Relaxed structures from a DFT study of Sn on Si's site at the 90° Shockley partial in Si (Fd-3m)

They can include metastable forms and reference structures, such as a clean host or a free molecule. Learned potentials proposed many of the starting structures, and made any amorphous part.

The defect in the dipole's cell (Si575Sn), relaxed in r2SCAN:
576
Lattice="18.8602 -18.9094 0.0129 21.0645 18.9094 -0.0214 0 0 15.3992" pbc="T T T"
Si 19.648 -16.15 0.017
Si 21.834 -15.348 0.019
Si 15.074 -12.991 0.012
Si 21.74 -12.99 0.013
Si 17.296 -12.199 0.016
Si 23.925 -12.161 0.012
Si 17.265 -9.833 0.012
Si 23.899 -9.819 0.008
Si 19.49 -9.05 0.011
Si 19.519 -6.69 0.011
Si 26.127 -6.699 0.001
Si 8.258 -5.879 0.009
Si 15.071 -5.891 0.004
Si 21.746 -5.902 0.008
Si 28.34 -5.932 0.023
Si 28.384 -3.587 0.032
Si 15.168 -3.526 0.004
Si 21.848 -3.544 0.008
Si 3.681 -2.758 0.019
Si 17.441 -2.754 0.004
Si 24.082 -2.756 0
Si 17.737 -0.405 0.013
Si 1.085 0.395 0.028
Si 19.975 0.398 -0.005
Si 20.255 2.748 0.006
Si 7.343 2.792 0.001
Si 13.744 2.896 0.017
Si 29.285 3.43 0.022
Si 22.504 3.543 0.005
Si 15.953 3.606 0.007
Si 29.357 5.832 0.022
Si 16.015 5.941 0.01
Si 22.615 5.901 0.004
Si 18.226 6.71 0.003
Si 24.859 6.677 0.006
Si 24.892 9.044 0.003
Si 11.644 9.063 -0.009
Si 18.248 9.056 0.005
Si 13.849 9.826 0.026
Si 20.457 9.846 -0.002
Si 27.127 9.829 0.013
Si 20.424 12.201 -0.005
Si 27.103 12.205 0.001
Si 16.021 12.941 -0.01
Si 22.632 12.993 -0.005
Si 22.539 15.352 -0.008
Si 18.113 16.119 -0.013
Si 3.351 -0.398 0.08
Si 7.631 0.429 0.071
Si 13.827 12.158 0.059
Si 30.599 -2.852 0.16
Si 13.348 0.614 0.263
Si 31.137 -0.606 0.668
Si 11.135 0.618 1.254
Si 33.35 -0.591 1.663
Si 11.719 -3.421 1.806
Si 10.579 2.869 1.76
Si 16.331 -16.153 1.941
Si 18.53 -15.348 1.943
Si 18.424 -12.99 1.938
Si 25.026 -12.958 1.923
Si 13.917 -12.217 1.938
Si 20.631 -12.199 1.936
Si 13.908 -9.835 1.929
Si 20.597 -9.843 1.933
Si 27.188 -9.819 1.907
Si 29.406 -9.095 1.927
Si 9.428 -9.033 1.942
Si 16.144 -9.045 1.939
Si 22.804 -9.045 1.934
Si 29.401 -6.775 1.934
Si 16.172 -6.673 1.941
Si 22.829 -6.697 1.932
Si 9.433 -6.63 1.93
Si 18.418 -5.9 1.937
Si 25.043 -5.918 1.926
Si 11.687 -5.82 1.869
Si 25.126 -3.57 1.928
Si 4.834 -3.535 1.948
Si 18.519 -3.538 1.94
Si 33.75 -2.887 1.93
Si 14.057 -2.699 1.908
Si 20.769 -2.75 1.931
Si 27.572 -0.457 1.883
Si 21.043 -0.399 1.914
Si 23.314 0.389 1.864
Si 37.712 0.394 1.913
Si 23.613 2.739 1.919
Si 4.08 2.761 1.933
Si 16.965 2.756 1.937
Sn 32.703 3.362 1.92
Si 19.19 3.546 1.934
Si 25.905 3.489 1.916
Si 6.23 3.609 1.905
Si 12.712 3.731 1.921
Si 19.296 5.901 1.929
Si 25.984 5.866 1.921
Si 12.735 6.038 1.931
Si 32.717 5.96 1.919
Si 14.95 6.74 1.935
Si 21.52 6.696 1.928
Si 8.343 6.769 1.862
Si 28.266 9.032 1.937
Si 14.954 9.067 1.946
Si 21.556 9.056 1.927
Si 17.153 9.847 1.93
Si 23.781 9.845 1.926
Si 17.118 12.189 1.928
Si 23.756 12.209 1.923
Si 19.312 12.982 1.923
Si 25.979 13.009 1.926
Si 19.217 15.33 1.915
Si 21.4 16.14 1.915
Si 21.085 18.5 1.925
Si 31.594 -6.009 2.022
Si 27.339 -2.806 1.958
Si 7.057 -2.704 1.956
Si 14.529 -0.371 2.009
Si 4.481 0.414 2
Si 16.746 0.402 1.961
Si 30.198 2.589 2.032
Si 28.245 6.632 1.96
Si 31.577 -3.684 2.092
Si 6.793 -0.338 2.106
Si 29.757 0.288 2.32
Si 11.234 -0.34 3.462
Si 34.282 0.305 3.701
Si 9.47 3.685 3.694
Si 26.089 -9.071 3.839
Si 12.777 -9.023 3.849
Si 12.793 -6.625 3.826
Si 24.07 -2.763 3.85
Si 10.658 -2.646 3.753
Si 24.284 -0.408 3.827
Si 36.586 -0.434 3.791
Si 1.106 0.403 3.846
Si 26.5 0.364 3.781
Si 13.685 2.784 3.827
Si 22.517 3.539 3.846
Si 22.626 5.903 3.848
Si 9.451 6.009 3.764
Si 24.873 6.682 3.844
Si 24.91 9.059 3.846
Si 20.415 12.191 3.849
Si 27.146 12.253 3.847
Si 22.621 12.983 3.846
Si 22.521 15.34 3.841
Si 18.117 16.132 3.841
Si 19.654 -16.147 3.869
Si 21.838 -15.342 3.869
Si 15.067 -13.007 3.859
Si 21.736 -12.992 3.862
Si 17.291 -12.212 3.861
Si 23.928 -12.194 3.857
Si 23.89 -9.852 3.856
Si 10.539 -9.842 3.877
Si 17.265 -9.846 3.859
Si 19.489 -9.059 3.858
Si 19.52 -6.699 3.857
Si 26.091 -6.745 3.851
Si 28.306 -6.044 3.855
Si 15.055 -5.865 3.864
Si 21.744 -5.906 3.856
Si 8.321 -5.799 3.864
Si 28.325 -3.738 3.865
Si 21.844 -3.551 3.853
Si 34.819 -3.611 3.88
Si 15.127 -3.489 3.87
Si 8.31 -3.385 3.854
Si 3.656 -2.767 3.864
Si 17.421 -2.741 3.867
Si 3.337 -0.406 3.87
Si 17.721 -0.392 3.922
Si 13.43 0.427 3.901
Si 19.992 0.396 3.873
Si 20.267 2.748 3.855
Si 26.95 2.697 3.894
Si 7.298 2.894 3.856
Si 36.254 3.534 3.856
Si 15.901 3.555 3.857
Si 29.352 5.824 3.914
Si 15.992 5.906 3.859
Si 18.208 6.688 3.853
Si 31.597 6.674 3.873
Si 11.643 6.774 3.852
Si 18.237 9.038 3.85
Si 11.639 9.094 3.859
Si 13.857 9.816 3.878
Si 20.446 9.836 3.852
Si 27.149 9.861 3.855
Si 13.841 12.139 3.911
Si 16.02 12.956 3.862
Si 30.461 -2.878 4.029
Si 34.077 2.651 3.957
Si 29.274 3.421 4.003
Si 7.705 0.604 4.123
Si 29.895 -0.632 4.537
Si 9.908 0.609 5.123
Si 27.684 -0.621 5.527
Si 10.447 2.853 5.627
Si 11.709 -3.431 5.739
Si 33.413 -0.451 5.721
Si 37.708 0.393 5.708
Si 8.358 6.748 5.714
Si 21.111 18.507 5.745
Si 16.334 -16.154 5.8
Si 18.533 -15.354 5.801
Si 18.418 -12.996 5.79
Si 25.024 -12.944 5.796
Si 13.943 -12.204 5.785
Si 20.626 -12.206 5.789
Si 20.589 -9.851 5.786
Si 13.916 -9.828 5.77
Si 27.194 -9.829 5.76
Si 22.796 -9.06 5.78
Si 29.399 -9.067 5.795
Si 9.422 -9.029 5.799
Si 16.151 -9.046 5.781
Si 16.18 -6.679 5.778
Si 22.815 -6.715 5.782
Si 29.395 -6.746 5.803
Si 9.43 -6.633 5.791
Si 31.6 -6.008 5.845
Si 18.424 -5.905 5.781
Si 25.026 -5.946 5.776
Si 11.68 -5.827 5.764
Si 4.819 -3.552 5.78
Si 25.084 -3.612 5.779
Si 18.53 -3.547 5.78
Si 27.293 -2.903 5.771
Si 20.779 -2.752 5.78
Si 33.703 -2.808 5.789
Si 7.027 -2.706 5.771
Si 14.017 -2.693 5.818
Si 21.058 -0.403 5.792
Si 4.32 0.408 5.821
Si 16.587 0.408 5.846
Si 23.295 0.401 5.775
Si 4.084 2.773 5.782
Si 16.952 2.75 5.785
Si 23.582 2.751 5.787
Si 19.186 3.539 5.777
Si 25.849 3.527 5.793
Si 32.866 3.504 5.819
Si 6.239 3.631 5.8
Si 12.659 3.585 5.754
Si 12.703 5.93 5.762
Si 19.294 5.898 5.777
Si 25.968 5.893 5.781
Si 32.788 5.882 5.773
Si 14.915 6.696 5.784
Si 21.522 6.687 5.774
Si 28.226 6.665 5.81
Si 14.937 9.035 5.8
Si 21.555 9.047 5.774
Si 28.256 9.052 5.788
Si 17.144 9.816 5.776
Si 23.78 9.832 5.772
Si 17.121 12.157 5.772
Si 23.751 12.198 5.768
Si 19.308 12.982 5.773
Si 25.972 12.993 5.77
Si 19.22 15.338 5.769
Si 21.407 16.143 5.767
Si 31.576 -3.687 5.9
Si 6.528 -0.372 5.883
Si 14.264 -0.332 5.947
Si 30.636 2.673 5.885
Si 31.229 0.364 6.17
Si 9.815 -0.371 7.308
Si 26.771 0.329 7.541
Si 10.408 -2.679 7.596
Si 24.448 -0.412 7.641
Si 34.518 0.368 7.601
Si 9.468 3.678 7.586
Si 9.443 6 7.641
Si 19.658 -16.149 7.724
Si 21.842 -15.346 7.722
Si 15.075 -12.997 7.715
Si 21.742 -12.989 7.713
Si 17.296 -12.202 7.716
Si 23.926 -12.16 7.712
Si 10.548 -9.862 7.716
Si 17.263 -9.836 7.712
Si 23.9 -9.819 7.708
Si 12.785 -9.051 7.697
Si 19.488 -9.051 7.711
Si 26.107 -9.038 7.686
Si 12.813 -6.665 7.675
Si 19.519 -6.691 7.711
Si 26.127 -6.699 7.701
Si 8.256 -5.875 7.713
Si 15.069 -5.895 7.705
Si 21.746 -5.902 7.708
Si 28.339 -5.933 7.723
Si 28.383 -3.589 7.732
Si 34.81 -3.641 7.688
Si 8.184 -3.504 7.7
Si 15.167 -3.529 7.704
Si 21.85 -3.543 7.709
Si 3.681 -2.758 7.72
Si 17.44 -2.756 7.705
Si 24.085 -2.754 7.701
Si 17.735 -0.407 7.713
Si 36.728 -0.413 7.662
Si 1.089 0.396 7.731
Si 19.972 0.397 7.696
Si 20.251 2.747 7.709
Si 27.02 2.691 7.666
Si 34.019 2.704 7.732
Si 7.345 2.792 7.699
Si 13.742 2.896 7.716
Si 29.332 3.429 7.743
Si 22.498 3.543 7.711
Si 36.232 3.547 7.705
Si 15.951 3.606 7.706
Si 29.362 5.827 7.72
Si 16.014 5.941 7.709
Si 22.614 5.901 7.705
Si 31.61 6.644 7.697
Si 11.647 6.741 7.683
Si 18.225 6.71 7.702
Si 24.859 6.678 7.708
Si 24.891 9.045 7.704
Si 11.644 9.062 7.691
Si 18.248 9.056 7.704
Si 13.849 9.824 7.726
Si 20.456 9.847 7.699
Si 27.126 9.829 7.715
Si 20.423 12.201 7.697
Si 27.102 12.205 7.701
Si 16.022 12.935 7.69
Si 22.631 12.993 7.695
Si 22.539 15.352 7.693
Si 18.105 16.131 7.689
Si 3.353 -0.398 7.781
Si 7.632 0.43 7.77
Si 13.827 12.156 7.759
Si 30.597 -2.857 7.858
Si 13.348 0.614 7.962
Si 31.136 -0.613 8.359
Si 11.135 0.618 8.954
Si 33.341 -0.61 9.359
Si 11.719 -3.422 9.505
Si 10.579 2.869 9.459
Si 16.332 -16.146 9.641
Si 18.533 -15.345 9.643
Si 18.427 -12.988 9.638
Si 25.028 -12.957 9.622
Si 13.898 -12.255 9.637
Si 20.634 -12.197 9.636
Si 13.893 -9.862 9.629
Si 20.599 -9.841 9.633
Si 27.188 -9.818 9.607
Si 16.133 -9.062 9.639
Si 29.406 -9.096 9.626
Si 9.43 -9.04 9.642
Si 22.807 -9.041 9.634
Si 29.401 -6.776 9.634
Si 16.166 -6.686 9.641
Si 22.834 -6.691 9.632
Si 9.434 -6.634 9.63
Si 18.413 -5.907 9.637
Si 25.049 -5.91 9.626
Si 11.686 -5.822 9.568
Si 25.139 -3.558 9.628
Si 4.835 -3.534 9.648
Si 18.516 -3.543 9.64
Si 33.748 -2.9 9.628
Si 20.767 -2.752 9.63
Si 14.056 -2.7 9.608
Si 21.043 -0.4 9.613
Si 27.61 -0.429 9.585
Si 23.314 0.389 9.564
Si 37.712 0.402 9.614
Si 23.616 2.738 9.618
Si 4.089 2.762 9.633
Si 16.96 2.756 9.637
Si 32.732 3.386 9.628
Si 19.184 3.547 9.633
Si 25.912 3.488 9.615
Si 6.237 3.61 9.604
Si 12.712 3.731 9.621
Si 32.721 5.802 9.619
Si 19.294 5.902 9.629
Si 25.988 5.866 9.621
Si 12.735 6.038 9.631
Si 14.95 6.739 9.635
Si 21.519 6.697 9.628
Si 8.345 6.769 9.562
Si 28.267 9.028 9.637
Si 14.954 9.066 9.646
Si 21.554 9.056 9.626
Si 17.154 9.844 9.629
Si 23.779 9.846 9.625
Si 17.119 12.186 9.627
Si 23.755 12.21 9.623
Si 19.31 12.986 9.622
Si 25.978 13.009 9.626
Si 19.212 15.337 9.614
Si 21.398 16.142 9.615
Si 21.085 18.501 9.625
Si 31.593 -6.012 9.722
Si 27.356 -2.787 9.658
Si 7.056 -2.701 9.655
Si 14.527 -0.372 9.709
Si 4.485 0.415 9.7
Si 16.744 0.402 9.661
Si 30.382 2.644 9.731
Si 28.25 6.627 9.659
Si 31.574 -3.688 9.791
Si 6.796 -0.336 9.806
Si 29.809 0.336 10.022
Si 11.233 -0.339 11.161
Si 34.252 0.332 11.374
Si 9.472 3.685 11.395
Si 26.091 -9.069 11.539
Si 12.776 -9.03 11.545
Si 12.791 -6.63 11.524
Si 24.074 -2.76 11.548
Si 10.658 -2.646 11.452
Si 24.291 -0.406 11.524
Si 36.568 -0.419 11.483
Si 1.111 0.404 11.543
Si 26.509 0.368 11.475
Si 33.988 2.702 11.507
Si 13.684 2.784 11.527
Si 22.513 3.54 11.54
Si 36.216 3.53 11.534
Si 22.626 5.903 11.546
Si 9.452 6.009 11.464
Si 24.873 6.683 11.542
Si 24.909 9.059 11.544
Si 20.415 12.191 11.546
Si 27.146 12.253 11.545
Si 22.621 12.983 11.545
Si 22.521 15.34 11.539
Si 18.109 16.143 11.538
Si 19.666 -16.146 11.561
Si 21.847 -15.34 11.566
Si 15.068 -13.012 11.556
Si 21.739 -12.99 11.561
Si 17.291 -12.214 11.56
Si 23.93 -12.192 11.557
Si 10.546 -9.868 11.562
Si 17.263 -9.848 11.558
Si 23.892 -9.85 11.555
Si 19.489 -9.06 11.557
Si 19.521 -6.7 11.556
Si 26.093 -6.742 11.55
Si 28.308 -6.041 11.554
Si 15.053 -5.869 11.563
Si 21.745 -5.905 11.555
Si 8.319 -5.795 11.559
Si 28.329 -3.734 11.564
Si 21.847 -3.55 11.551
Si 34.819 -3.619 11.576
Si 15.126 -3.492 11.569
Si 8.309 -3.383 11.552
Si 3.656 -2.767 11.563
Si 17.419 -2.743 11.566
Si 3.341 -0.406 11.568
Si 17.72 -0.393 11.621
Si 13.43 0.427 11.6
Si 19.99 0.396 11.571
Si 20.264 2.748 11.552
Si 26.981 2.696 11.577
Si 7.3 2.895 11.557
Si 15.899 3.555 11.558
Si 29.356 5.82 11.616
Si 15.992 5.906 11.56
Si 31.608 6.635 11.554
Si 18.207 6.688 11.553
Si 11.643 6.774 11.552
Si 18.237 9.038 11.551
Si 11.639 9.093 11.559
Si 13.857 9.816 11.578
Si 20.445 9.836 11.551
Si 27.148 9.86 11.552
Si 13.841 12.138 11.611
Si 16.021 12.95 11.561
Si 30.463 -2.871 11.727
Si 29.323 3.42 11.681
Si 7.706 0.605 11.823
Si 29.906 -0.62 12.233
Si 9.908 0.609 12.824
Si 27.689 -0.617 13.222
Si 10.447 2.853 13.328
Si 11.709 -3.43 13.437
Si 33.41 -0.454 13.4
Si 37.708 0.392 13.399
Si 32.867 3.505 13.449
Si 8.358 6.749 13.414
Si 21.111 18.507 13.438
Si 16.335 -16.153 13.471
Si 18.534 -15.354 13.481
Si 18.418 -12.996 13.488
Si 25.025 -12.943 13.496
Si 13.944 -12.204 13.48
Si 20.626 -12.205 13.487
Si 20.59 -9.85 13.485
Si 13.916 -9.827 13.469
Si 27.194 -9.829 13.459
Si 22.797 -9.059 13.479
Si 29.399 -9.066 13.494
Si 9.422 -9.028 13.478
Si 16.151 -9.046 13.48
Si 16.18 -6.679 13.477
Si 22.817 -6.713 13.481
Si 29.395 -6.745 13.502
Si 9.43 -6.633 13.479
Si 31.599 -6.006 13.545
Si 18.425 -5.905 13.48
Si 25.027 -5.944 13.475
Si 11.68 -5.827 13.461
Si 4.819 -3.552 13.479
Si 25.087 -3.609 13.478
Si 18.53 -3.546 13.478
Si 27.297 -2.899 13.469
Si 20.779 -2.752 13.478
Si 33.701 -2.81 13.478
Si 7.027 -2.707 13.469
Si 14.017 -2.693 13.517
Si 21.058 -0.402 13.488
Si 4.321 0.408 13.521
Si 16.587 0.408 13.545
Si 23.295 0.401 13.469
Si 4.084 2.773 13.482
Si 16.952 2.75 13.484
Si 23.583 2.751 13.474
Si 19.186 3.539 13.476
Si 25.85 3.527 13.468
Si 6.24 3.631 13.5
Si 12.659 3.585 13.455
Si 12.703 5.93 13.462
Si 19.294 5.898 13.477
Si 25.968 5.893 13.477
Si 32.788 5.883 13.474
Si 14.915 6.696 13.485
Si 21.522 6.687 13.473
Si 28.226 6.665 13.508
Si 14.937 9.035 13.5
Si 21.555 9.047 13.473
Si 28.256 9.052 13.485
Si 17.144 9.816 13.477
Si 23.78 9.832 13.471
Si 17.121 12.157 13.473
Si 23.751 12.197 13.467
Si 19.308 12.982 13.469
Si 25.972 12.993 13.469
Si 19.22 15.337 13.461
Si 21.406 16.144 13.465
Si 31.574 -3.685 13.599
Si 6.528 -0.372 13.582
Si 14.264 -0.332 13.646
Si 30.638 2.675 13.591
Si 31.232 0.366 13.878
Si 9.815 -0.371 15.009
Si 26.762 0.327 15.235
Si 10.408 -2.679 15.295
Si 24.442 -0.413 15.337
Si 34.541 0.327 15.272
Si 26.99 2.692 15.35
Si 34.111 2.654 15.278
Si 9.466 3.677 15.287
Si 9.443 6 15.341
Si 10.54 -9.835 15.4
Si 12.786 -9.044 15.394
Si 26.107 -9.039 15.385
Si 12.814 -6.66 15.372
Si 34.809 -3.633 15.385
Si 8.184 -3.506 15.397
Si 36.746 -0.431 15.354
Si 36.271 3.552 15.381
Si 11.647 6.741 15.383
Si 31.597 6.684 15.378
